Relaxed structures from a DFT study of an O vacancy near the interface of Al2O3 on Ge(001)

They can include metastable forms and reference structures, such as a clean host or a free molecule. Learned potentials proposed many of the starting structures, and made any amorphous part.

A periodic cell (Al52Ge96H4O89), relaxed in r2SCAN:
241
Lattice="11.3521 0 0 0 11.3521 0 0.9681 0.4424 29.8057" pbc="T T T"
O 8.496 8.788 0.071
Ge 5.013 10.642 0.431
Ge 2.031 1.986 0.499
Ge 4.367 4.25 0.486
Ge 7.451 1.477 0.666
Ge 10.574 4.957 0.736
Ge 1.059 6.606 0.802
Ge 7.439 7.499 0.886
Ge 9.855 9.767 0.875
Ge 3.348 0.402 1.886
Ge 5.974 3.003 1.911
Ge 0.29 3.106 1.891
Ge 3.075 5.821 1.928
Ge 5.833 8.898 1.995
Ge 8.855 5.936 2.125
Ge 0.244 8.556 2.051
Ge 8.768 0.149 2.166
Ge 1.747 10.226 3.199
Ge 4.46 7.35 3.316
Ge 10.278 1.649 3.361
Ge 1.757 4.398 3.436
Ge 7.333 4.498 3.36
Ge 4.635 1.688 3.493
Ge 7.344 10.108 3.541
Ge 10.202 7.335 3.619
Ge 3.092 8.806 4.728
Ge 0.371 0.258 4.753
Ge 8.816 3.084 4.755
Ge 5.947 5.972 4.757
Ge 5.998 0.248 4.9
Ge 3.176 3.069 4.881
Ge 0.338 5.861 4.855
Ge 8.799 8.772 4.962
Ge 7.437 1.698 6.245
Ge 10.229 4.48 6.225
Ge 4.57 4.564 6.227
Ge 1.722 7.387 6.202
Ge 4.526 10.181 6.215
Ge 10.274 10.246 6.238
Ge 1.744 1.655 6.254
Ge 7.363 7.332 6.274
Ge 0.32 3.111 7.643
Ge 6.011 3.145 7.622
Ge 8.832 5.922 7.638
Ge 3.165 6.004 7.624
Ge 0.325 8.802 7.634
Ge 5.96 8.799 7.641
Ge 3.174 0.266 7.658
Ge 8.861 0.31 7.667
Ge 1.746 4.588 9.036
Ge 10.265 7.361 9.036
Ge 1.754 10.22 9.047
Ge 7.39 10.236 9.045
Ge 4.594 1.734 9.051
Ge 10.271 1.73 9.082
Ge 7.41 4.546 9.062
Ge 4.577 7.398 9.069
Ge 0.386 0.332 10.439
Ge 3.185 3.191 10.447
Ge 8.828 8.788 10.401
Ge 6.002 0.334 10.495
Ge 8.839 3.164 10.467
Ge 0.364 6.006 10.501
Ge 6.008 5.987 10.464
Ge 3.169 8.82 10.462
Ge 10.281 10.227 11.724
Ge 1.781 1.786 11.867
Ge 7.443 1.773 11.908
Ge 4.576 4.636 11.905
Ge 10.279 4.556 11.88
Ge 7.423 7.403 11.87
Ge 1.797 7.452 11.94
Ge 4.533 10.267 11.886
Ge 9.041 0.37 13.158
Ge 5.975 8.824 13.246
Ge 11.777 9.046 13.235
Ge 3.076 0.304 13.335
Ge 11.615 3.078 13.314
Ge 6.007 3.222 13.313
Ge 8.893 6.009 13.301
Ge 3.24 6.079 13.406
Ge 7.485 10.359 14.42
Ge 1.698 4.576 14.622
Ge 10.431 7.516 14.578
Ge 4.6 1.709 14.657
Ge 10.553 1.389 14.84
Ge 7.535 4.553 14.781
Ge 4.51 7.703 14.873
Ge 1.293 10.755 14.86
Ge 6.483 0.675 15.798
Ge 8.77 8.843 15.817
Ge 3.161 3.186 15.966
Ge 11.529 5.914 16.008
Ge 6.414 6.464 15.97
Ge 2.281 8.58 16.133
Ge 8.175 2.513 16.287
O 7.802 7.504 16.447
O 4.21 4.44 16.621
H 10.496 5.007 16.714
H 6.131 11.385 17.131
O 2.326 2.423 17.335
O 0.859 6.899 17.366
O 6.723 3.253 17.486
O 2.988 9.107 17.68
O 8.997 9.745 17.728
Al 5.394 4.341 17.84
O 6.104 5.99 17.76
O 8.871 2.139 18.017
O 6.051 8.876 18.155
Ge 10.705 10.129 18.466
Al 4.366 9.05 18.651
Al 1.742 3.102 18.771
Al 7.621 9.318 18.768
O 5.779 1.232 18.95
Al 7.202 2.205 18.889
Al 1.058 6.331 18.963
O 2.024 4.864 19.098
Al 6.23 7.082 19.128
O 11.397 3.011 19.17
O 7.953 7.642 19.362
Al 9.907 1.977 19.521
O 4.738 4.362 19.477
O 10.677 5.922 19.593
O 4.624 7.665 19.706
O 10.442 8.758 19.919
O 4.217 10.357 19.9
O 10.626 0.363 20.045
Al 9.507 7.196 20.048
Al 5.696 11.331 20.04
O 7.131 3.467 20.141
O 7.237 10.365 20.119
O 8.271 1.37 20.235
O 1.617 7.408 20.231
O 2.591 2.762 20.332
Al 11.079 4.334 20.409
Al 3.268 4.482 20.461
O 6.226 6.081 20.778
O 9.753 3.343 20.887
Al 5.864 4.32 20.901
Al 11.92 8.611 20.892
O 1.31 10.229 21.062
Al 3.073 10.285 21.223
Al 4.567 7.368 21.427
Al 8.182 2.94 21.474
O 3.428 5.988 21.46
Al 7.823 11.505 21.519
O 0.91 4.834 21.565
Al 11.465 11.536 21.579
O 6.028 0.494 21.732
O 8.973 6.862 21.733
Al 2.433 2.082 21.916
O 4.58 3.654 21.928
Al 1.699 6.358 21.972
O 3.322 0.49 22.094
O 3.455 8.76 22.07
Al 7.274 6.503 22.176
O 6.153 7.995 22.246
O 0.746 1.665 22.279
O 11.535 7.597 22.253
O 7.342 4.406 22.396
O 8.428 1.522 22.582
O 8.102 10.16 22.764
Al 4.865 0.526 23.034
Al 10.085 7.093 23.11
O 11.003 10.743 23.114
O 2.516 3.049 23.398
Al 6.601 9.309 23.35
Al 4.24 3.495 23.658
O 2.026 6.405 23.676
O 5.078 10.229 23.665
Al 3.714 8.946 23.83
O 7.478 6.39 23.948
Al 12.109 2.612 24.027
Al 9.506 10.165 23.993
O 4.821 1.843 24.182
Al 7.091 4.553 24.168
O 10.416 5.749 24.213
O 9.757 8.398 24.232
Al 8.73 1.79 24.268
O 10.185 2.827 24.332
O 5.262 4.769 24.477
O 4.5 7.597 24.46
Al 0.884 10.829 24.516
O 7.294 2.77 24.606
O 2.476 9.974 24.589
Al 0.828 5.835 24.697
O 1.185 1.148 24.993
O 7.042 8.944 25.024
O 8.916 11.525 24.987
O 12.148 4.125 25.131
Al 9.931 4.345 25.347
Al 4.869 6.281 25.48
Al 7.678 7.298 25.467
O 11.136 9.979 25.586
O 8.152 4.695 25.7
Al 5.134 1.464 25.973
Al 10.67 8.196 25.998
O 11.985 6.932 26.082
O 6.507 11.669 26.161
O 3.661 0.561 26.298
Al 7.264 3.239 26.386
Al 6.378 9.919 26.414
Al 3.151 10.13 26.357
O 6.335 6.728 26.496
O 9.04 7.561 26.521
O 2.711 3.065 26.615
Al 2.076 1.403 26.708
O 3.714 5.835 26.716
O 5.598 2.953 26.785
Al 8.335 11.647 26.758
O 8.458 2.107 26.903
Al 12.222 3.78 26.937
O 2.693 8.468 26.897
O 4.783 9.594 26.946
O 10.415 3.99 27
O 1.664 10.954 27.202
Al 2.095 6.797 27.251
O 11.898 2.108 27.447
O 7.895 9.939 27.38
Al 11.237 10.542 27.455
O 9.948 11.709 27.536
Al 3.404 4.308 27.608
O 10.714 8.869 27.691
Al 10.105 2.235 27.75
O 1.709 5.051 27.819
Al 8.981 8.652 28.043
Al 6.395 6.776 28.313
Al 3.824 8.582 28.396
O 2.611 1.367 28.947
O 6.249 5.14 28.873
O 2.514 7.305 28.931
H 5.492 10.573 28.907
O 7.968 7.455 28.958
O 5.216 7.776 28.991
Al 2.107 11.058 28.997
H 10.958 5.161 29.162
O 3.923 3.792 29.329
O 11.737 10.829 29.276
O 9.588 2.612 29.389
O 3.249 9.901 29.393
O 7.302 0.804 29.611

A periodic cell (Al52Ge96H4O89, charge +2), relaxed in HSE06:
241
Lattice="11.3521 0 0 0 11.3521 0 0.9681 0.4424 29.8057" pbc="T T T"
O 8.509 8.752 0.072
Ge 4.994 10.594 0.45
Ge 2.026 1.968 0.51
Ge 4.356 4.238 0.5
Ge 7.426 1.446 0.673
Ge 10.571 4.916 0.747
Ge 1.052 6.576 0.817
Ge 7.443 7.468 0.857
Ge 9.849 9.738 0.873
Ge 3.326 0.353 1.894
Ge 5.95 2.964 1.918
Ge 0.283 3.067 1.911
Ge 3.058 5.781 1.95
Ge 5.828 8.843 1.997
Ge 8.836 5.891 2.119
Ge 0.226 8.517 2.061
Ge 8.75 0.11 2.168
Ge 1.733 10.168 3.208
Ge 4.45 7.3 3.325
Ge 10.265 1.596 3.368
Ge 1.743 4.351 3.45
Ge 7.317 4.447 3.361
Ge 4.614 1.639 3.496
Ge 7.33 10.058 3.54
Ge 10.181 7.284 3.617
Ge 3.07 8.74 4.743
Ge 0.349 0.187 4.756
Ge 8.793 3.024 4.758
Ge 5.925 5.909 4.761
Ge 5.975 0.189 4.898
Ge 3.154 3.007 4.888
Ge 0.312 5.802 4.853
Ge 8.775 8.714 4.961
Ge 1.726 1.579 6.249
Ge 10.21 4.414 6.222
Ge 4.55 4.493 6.233
Ge 1.693 7.306 6.217
Ge 4.508 10.114 6.214
Ge 10.251 10.174 6.244
Ge 7.414 1.63 6.251
Ge 7.342 7.265 6.268
Ge 0.291 3.021 7.628
Ge 5.981 3.07 7.633
Ge 8.804 5.848 7.628
Ge 3.135 5.911 7.641
Ge 0.281 8.714 7.648
Ge 5.933 8.721 7.634
Ge 3.149 0.186 7.654
Ge 8.833 0.229 7.673
Ge 1.713 4.462 9.039
Ge 1.723 10.136 9.035
Ge 7.358 10.148 9.047
Ge 4.569 1.636 9.055
Ge 10.245 1.652 9.079
Ge 7.392 4.474 9.057
Ge 4.551 7.318 9.062
Ge 10.206 7.273 9.059
Ge 0.344 0.23 10.428
Ge 3.14 8.74 10.445
Ge 8.755 8.694 10.442
Ge 5.991 0.249 10.503
Ge 3.142 3.053 10.465
Ge 8.805 3.078 10.461
Ge 5.989 5.913 10.456
Ge 11.658 5.871 10.482
Ge 10.232 10.142 11.721
Ge 4.584 4.502 11.847
Ge 1.736 1.628 11.903
Ge 7.45 1.672 11.916
Ge 10.242 4.434 11.903
Ge 1.761 7.319 11.859
Ge 7.346 7.31 11.946
Ge 4.511 10.175 11.874
Ge 11.7 8.848 13.147
Ge 9.04 0.289 13.207
Ge 11.543 2.9 13.338
Ge 5.979 3.108 13.292
Ge 3.18 5.907 13.279
Ge 8.863 5.908 13.321
Ge 5.885 8.783 13.331
Ge 3.086 11.516 13.368
Ge 1.683 4.442 14.534
Ge 7.438 10.327 14.478
Ge 10.312 7.482 14.591
Ge 4.563 1.638 14.665
Ge 7.442 4.51 14.761
Ge 4.396 7.43 14.821
Ge 1.23 10.492 14.752
Ge 10.51 1.272 14.985
Ge 6.405 0.627 15.865
Ge 3.158 3.151 15.944
Ge 11.707 5.996 15.858
Ge 8.706 8.833 15.911
Ge 6.353 6.403 16.044
Ge 2.465 8.638 16.142
Ge 7.896 2.597 16.413
O 7.732 7.453 16.436
O 4.174 4.429 16.605
H 10.914 5.269 16.968
O 1.32 7.178 16.994
H 6.001 11.325 17.174
O 2.322 2.383 17.294
O 6.605 3.314 17.588
O 3.156 9.25 17.602
O 8.988 9.696 17.715
O 6.034 6.002 17.821
Al 5.254 4.387 17.916
O 8.787 2.258 18.007
O 6.086 8.894 18.192
Ge 10.695 10.264 18.537
Al 1.711 3.141 18.673
Al 1.124 6.556 18.683
Al 4.422 9.104 18.715
O 1.919 4.975 18.811
Al 7.638 9.343 18.823
O 5.788 1.238 18.964
Al 7.159 2.264 18.993
O 11.36 3.102 19.035
Al 6.24 7.1 19.192
O 10.75 6.12 19.399
O 7.962 7.66 19.401
Al 9.893 2.095 19.495
O 4.542 4.463 19.517
O 4.652 7.714 19.747
O 1.677 7.696 19.841
O 4.267 10.4 19.942
O 10.659 0.479 20.039
Al 9.551 7.299 20.049
O 10.44 8.89 19.954
O 7.306 10.445 20.129
Al 5.744 11.372 20.093
O 8.308 1.479 20.231
O 6.995 3.499 20.244
Al 11.111 4.493 20.192
O 2.514 2.913 20.268
Al 2.94 4.716 20.334
O 9.741 3.562 20.748
O 6.174 6.077 20.841
Al 12.012 8.677 20.792
Al 5.658 4.334 20.913
O 1.351 10.312 21.045
O 1.105 4.941 21.252
Al 3.109 10.369 21.259
O 3.391 6.1 21.434
Al 8.217 3.104 21.493
Al 4.612 7.437 21.478
Al 7.891 11.611 21.543
Al 11.537 11.638 21.583
O 9.05 6.884 21.718
O 6.099 0.56 21.76
Al 2.546 2.246 21.897
O 4.588 3.528 22.03
O 3.388 0.598 22.067
Al 1.736 6.361 22.089
O 11.659 7.554 22.112
O 3.471 8.826 22.094
Al 7.332 6.481 22.188
O 6.228 8.043 22.227
O 0.841 1.759 22.267
O 7.492 4.52 22.446
O 8.519 1.645 22.552
O 8.178 10.239 22.754
Al 4.912 0.601 23.045
Al 10.184 7.12 23.077
O 11.084 10.831 23.115
Al 6.677 9.37 23.321
O 2.521 3.138 23.444
O 5.137 10.282 23.633
Al 4.261 3.498 23.756
O 2.03 6.31 23.75
Al 3.79 9.028 23.851
O 7.49 6.448 23.966
Al 9.597 10.222 23.986
Al 0.808 2.628 24.063
Al 7.133 4.606 24.189
O 10.466 5.77 24.189
O 9.888 8.446 24.165
O 4.812 1.844 24.26
Al 8.762 1.842 24.266
O 10.227 2.853 24.339
O 4.491 7.601 24.411
O 5.292 4.803 24.499
Al 0.939 10.88 24.542
O 7.309 2.807 24.581
O 2.529 10.019 24.617
Al 0.824 5.834 24.793
O 1.235 1.184 25.032
O 7.065 8.987 25.003
O 8.943 11.566 24.962
O 12.134 4.134 25.194
Al 9.961 4.348 25.367
Al 4.867 6.316 25.482
Al 7.663 7.342 25.471
O 11.146 10.032 25.57
O 8.184 4.712 25.707
Al 5.148 1.467 26.033
Al 10.688 8.245 25.979
O 11.995 6.979 26.113
O 6.53 11.687 26.166
O 3.677 0.581 26.39
Al 7.283 3.247 26.364
Al 6.398 9.942 26.406
Al 3.171 10.156 26.397
O 6.328 6.771 26.502
O 9.056 7.612 26.47
O 2.711 3.092 26.67
O 3.716 5.862 26.726
Al 8.355 11.663 26.728
Al 2.092 1.428 26.781
O 5.636 2.962 26.802
O 8.487 2.121 26.858
O 2.709 8.493 26.933
O 4.806 9.598 26.926
Al 12.219 3.791 26.99
O 10.415 4.008 27.034
O 1.658 10.965 27.216
Al 2.104 6.831 27.28
O 7.912 9.957 27.366
O 11.894 2.123 27.489
Al 11.234 10.573 27.46
O 9.946 11.729 27.543
Al 3.393 4.35 27.642
O 10.711 8.903 27.671
Al 10.097 2.249 27.763
O 1.706 5.088 27.84
Al 8.986 8.665 28.019
Al 6.382 6.793 28.319
Al 3.829 8.594 28.426
O 6.218 5.168 28.899
O 7.974 7.458 28.93
H 5.497 10.522 28.919
O 2.586 1.365 28.96
O 2.521 7.316 28.962
O 5.224 7.8 29.017
Al 2.095 11.052 29.007
H 10.953 5.096 29.178
O 11.73 10.819 29.291
O 9.535 2.6 29.391
O 3.909 3.786 29.361
O 3.254 9.919 29.408
O 7.267 0.772 29.66

A periodic cell (Al52Ge96H4O89, charge +1, net moment 1 μB), relaxed in HSE06:
241
Lattice="11.3521 0 0 0 11.3521 0 0.9681 0.4424 29.8057" pbc="T T T"
O 8.514 8.765 0.071
Ge 2.03 1.976 0.51
Ge 4.36 4.245 0.498
Ge 5.004 10.616 0.451
Ge 7.438 1.463 0.664
Ge 10.581 4.939 0.748
Ge 1.06 6.596 0.808
Ge 7.45 7.489 0.871
Ge 9.857 9.753 0.869
Ge 3.341 0.38 1.896
Ge 5.966 2.986 1.915
Ge 0.298 3.093 1.91
Ge 3.072 5.808 1.939
Ge 5.843 8.876 2.003
Ge 8.852 5.919 2.124
Ge 0.241 8.542 2.055
Ge 8.768 0.137 2.161
Ge 1.746 10.203 3.204
Ge 4.464 7.33 3.321
Ge 10.28 1.627 3.364
Ge 1.759 4.384 3.446
Ge 7.33 4.476 3.36
Ge 4.63 1.669 3.497
Ge 7.348 10.093 3.542
Ge 10.198 7.316 3.618
Ge 3.091 8.782 4.733
Ge 0.37 0.23 4.756
Ge 8.815 3.062 4.753
Ge 5.945 5.948 4.759
Ge 5.997 0.227 4.899
Ge 3.175 3.048 4.886
Ge 0.333 5.842 4.855
Ge 8.798 8.753 4.961
Ge 7.437 1.674 6.246
Ge 4.57 4.538 6.231
Ge 10.227 4.456 6.222
Ge 1.718 7.358 6.206
Ge 4.526 10.157 6.213
Ge 10.273 10.219 6.242
Ge 1.745 1.627 6.252
Ge 7.362 7.308 6.27
Ge 0.316 3.078 7.635
Ge 6.011 3.12 7.625
Ge 8.829 5.896 7.632
Ge 3.16 5.972 7.629
Ge 0.316 8.769 7.64
Ge 5.957 8.771 7.635
Ge 3.175 0.238 7.656
Ge 8.86 0.282 7.668
Ge 4.6 1.699 9.049
Ge 1.739 4.542 9.034
Ge 10.251 7.325 9.045
Ge 1.749 10.191 9.04
Ge 7.387 10.203 9.041
Ge 10.268 1.704 9.08
Ge 7.411 4.523 9.061
Ge 4.574 7.37 9.064
Ge 0.376 0.295 10.431
Ge 3.184 3.144 10.443
Ge 8.806 8.751 10.414
Ge 6.018 0.307 10.496
Ge 8.835 3.135 10.464
Ge 0.346 5.95 10.497
Ge 6.008 5.965 10.46
Ge 3.164 8.792 10.45
Ge 10.265 10.195 11.717
Ge 1.774 1.735 11.863
Ge 7.47 1.732 11.917
Ge 10.274 4.502 11.898
Ge 4.588 4.588 11.879
Ge 1.791 7.4 11.903
Ge 7.404 7.367 11.904
Ge 4.542 10.231 11.865
Ge 9.075 0.349 13.19
Ge 11.745 8.96 13.188
Ge 3.108 0.266 13.313
Ge 11.606 3.003 13.325
Ge 6.006 3.178 13.295
Ge 8.898 5.976 13.315
Ge 5.959 8.824 13.276
Ge 3.213 6.006 13.35
Ge 7.478 10.369 14.445
Ge 4.578 1.702 14.647
Ge 1.676 4.55 14.599
Ge 10.381 7.519 14.594
Ge 1.252 10.707 14.735
Ge 7.486 4.555 14.769
Ge 4.474 7.586 14.822
Ge 10.578 1.341 14.929
Ge 6.42 0.656 15.824
Ge 3.143 3.182 15.947
Ge 8.726 8.84 15.861
Ge 11.584 5.97 15.983
Ge 6.373 6.442 16.014
Ge 2.424 8.738 16.072
Ge 7.947 2.6 16.395
O 7.757 7.484 16.443
O 4.186 4.436 16.605
H 10.6 5.081 16.777
H 6.022 11.352 17.136
O 2.322 2.386 17.297
O 0.981 7.026 17.261
O 6.626 3.29 17.573
O 3.09 9.221 17.62
O 8.988 9.712 17.712
O 6.051 5.998 17.794
Al 5.284 4.378 17.896
O 8.796 2.216 18.02
O 6.074 8.887 18.183
Ge 10.692 10.179 18.478
Al 1.715 3.089 18.709
Al 4.4 9.084 18.68
Al 7.636 9.321 18.803
O 1.947 4.887 18.919
Al 1.057 6.411 18.869
O 5.785 1.198 18.953
Al 7.159 2.225 18.97
O 11.368 3.023 19.104
Al 6.23 7.09 19.164
O 7.956 7.64 19.382
Al 9.881 2.022 19.515
O 4.587 4.402 19.506
O 10.695 5.985 19.528
O 4.629 7.691 19.72
O 10.447 8.797 19.898
O 4.243 10.366 19.933
O 10.631 0.413 20.052
Al 9.52 7.226 20.063
O 7.283 10.393 20.134
Al 5.726 11.33 20.077
O 8.28 1.42 20.239
O 7.02 3.462 20.224
O 1.634 7.462 20.152
O 2.539 2.809 20.292
Al 11.106 4.377 20.303
Al 3.023 4.593 20.404
O 9.739 3.448 20.824
O 6.186 6.066 20.801
Al 5.706 4.319 20.905
Al 11.937 8.643 20.855
O 1.328 10.257 21.044
O 1.091 4.86 21.34
Al 3.09 10.313 21.251
O 3.432 6.021 21.447
Al 4.59 7.387 21.445
Al 8.186 3.03 21.499
Al 7.857 11.554 21.541
Al 11.504 11.586 21.579
O 8.982 6.866 21.732
O 6.064 0.51 21.753
Al 2.502 2.157 21.911
Al 1.711 6.415 21.946
O 4.582 3.547 22.002
O 3.355 0.53 22.086
O 3.457 8.775 22.085
Al 7.287 6.458 22.187
O 11.531 7.572 22.171
O 6.181 7.995 22.242
O 0.803 1.704 22.278
O 7.419 4.476 22.432
O 8.473 1.583 22.57
O 8.139 10.19 22.762
Al 4.889 0.546 23.046
Al 10.099 7.099 23.103
O 11.052 10.775 23.111
Al 6.639 9.32 23.335
O 2.522 3.076 23.434
O 1.981 6.393 23.643
O 5.107 10.235 23.646
Al 4.256 3.473 23.723
Al 3.75 8.968 23.843
O 7.482 6.416 23.968
Al 9.556 10.186 23.985
Al 0.791 2.609 24.051
O 4.819 1.82 24.234
Al 7.111 4.577 24.188
O 10.432 5.749 24.196
O 9.812 8.417 24.209
Al 8.753 1.813 24.272
O 10.215 2.834 24.335
O 5.277 4.773 24.503
O 4.484 7.582 24.452
Al 0.918 10.846 24.53
O 7.305 2.785 24.585
O 2.51 9.992 24.604
Al 0.827 5.841 24.711
O 1.214 1.157 25.016
O 7.049 8.954 25.016
O 8.938 11.537 24.966
O 12.151 4.137 25.149
Al 9.949 4.343 25.35
Al 4.872 6.287 25.493
Al 7.669 7.314 25.477
O 11.148 9.996 25.575
O 8.171 4.693 25.705
Al 5.15 1.45 26.012
Al 10.679 8.213 25.984
O 11.998 6.952 26.077
O 6.527 11.664 26.161
O 3.672 0.569 26.358
Al 7.282 3.227 26.366
Al 6.39 9.921 26.411
Al 3.165 10.141 26.378
O 6.333 6.743 26.509
O 9.05 7.575 26.5
O 2.71 3.079 26.65
Al 2.086 1.415 26.746
O 3.712 5.843 26.728
Al 8.355 11.641 26.731
O 5.637 2.935 26.799
O 8.49 2.1 26.85
O 2.704 8.48 26.915
O 4.797 9.594 26.939
Al 12.221 3.788 26.951
O 10.419 3.995 27.007
O 1.662 10.958 27.207
Al 2.097 6.815 27.26
O 7.91 9.94 27.368
O 11.897 2.117 27.458
Al 11.24 10.548 27.452
O 9.952 11.711 27.534
Al 3.38 4.334 27.638
Al 10.105 2.236 27.744
O 10.714 8.878 27.675
O 1.697 5.072 27.828
Al 8.988 8.651 28.027
Al 6.388 6.785 28.325
Al 3.826 8.587 28.409
O 6.235 5.159 28.9
O 2.514 7.309 28.943
H 5.493 10.537 28.927
O 2.586 1.367 28.966
O 7.97 7.461 28.951
O 5.216 7.787 29.007
Al 2.101 11.054 28.998
H 10.964 5.12 29.177
O 11.736 10.814 29.277
O 9.546 2.603 29.369
O 3.911 3.791 29.353
O 3.25 9.909 29.396
O 7.277 0.789 29.651
